Tetragonal Na2MoOBr5 from first principles

This crystal was derived from Cs2MoOBr5 (I4mm; itself a constructed crystal) by replacing Cs by Na.

Method
Our DFT code relaxed the cell in HSE06, with our DFT code's soft PAW datasets, plane waves to 420 eV, Gaussian smearing of 0.02 eV, and energies, forces and stresses corrected to twice the k-points along each axis by r2SCAN's change. A copy was also relaxed with r2SCAN (our DFT code).

Computing times, on virtual CPUs of a shared Intel Xeon server
Method | k-points | One run
HSE06 (our DFT code) | 2×2×2 | 2 min on 1 CPU
r2SCAN (our DFT code) | 5×5×5 | 4.3 min on 1 CPU
r2SCAN (our DFT code, second run) | 5×5×5 | 2.4 min on 1 CPU
mBEEF (VASP) | 5×5×5 | not given
DD-PBE0 (our DFT code) | 3×3×3 | 3.5 min on 2 CPUs
PBEsol+DMFT (w2dynamics) | 6×6×6 | not given
One run is the wall time to compute the 9-atom cell from scratch, at fixed geometry with those k-points, plus any analysis of its bands, orbitals and charges, which differs between methods. One run of DD-PBE0 (our DFT code) leaves out the run for its permittivity. Semilocal runs correct the energies, forces and stresses of HSE06 (our DFT code) for a coarse k-mesh, and a single run's time leaves them out. DMFT's k-points and times are for primitive cells, which can have fewer atoms, and one run covers its bands and all the iterations of its loop.

An atom moved by 0.8 Å as the cell relaxed, so its bonds may not be those that it was built with. A machine-learned potential finds that this structure, once disturbed, distorts and gains at least 60 meV per atom. The formation energy's elemental references include the Br2 molecule. The HSE06 k-mesh is coarse, which can put its gap about 0.05 eV off. Bulk Na2MoOBr5 was computed with parallel spins. At its relaxed geometry under PBEsol, the lower of two antiparallel starts ends about 20 meV per magnetic atom lower, so the moment, gap and stability given are not the ground state's.

Structure
data_Na2MoOBr5
_symmetry_space_group_name_H-M 'I4mm'
_symmetry_Int_Tables_number 107
_cell_length_a 7.531
_cell_length_b 7.531
_cell_length_c 11.485
_cell_angle_alpha 90
_cell_angle_beta 90
_cell_angle_gamma 90
loop_
_atom_site_label
_atom_site_fract_x
_atom_site_fract_y
_atom_site_fract_z
O1 0 0 0.8789
Br1 0 0 0.5021
Br2 0.2589 0.2589 0.2193
Mo1 0 0 0.7351
Na1 0 0.5 0.1099

Properties
Method | Band gap (eV) | Formation energy (eV/atom) | Spin moment per atom (μB) | Volume per atom (Å³)
HSE06 | 2.47 | −1.282 | 0.11 | 36.18
r2SCAN | 1.43 | −1.388 | 0.11 | 32.35

The hybrid DD-PBE0 in our DFT code disagrees on the band gap, giving 4.05 eV. Local-orbital LDA in the program SIESTA disagrees on the band gap, giving 0.28 eV. Dynamical mean-field theory (PBEsol+DMFT in w2dynamics; U = 3.7 eV and J = 0.53 eV on Mo d; a static U of 3 eV on Br p and 8 eV on O p) describes the paramagnet at 600 K. Such results depend on U and J, and a gap is typically 0.6 eV off. The paramagnet is an insulator, whose states are 51% Mo d just below the gap and 83% just above. It has a gap of about 0.5 eV and unscreened d moments of up to 1.0 μB.

Stability
At 0 K, HSE06 finds it unstable in this magnetic order.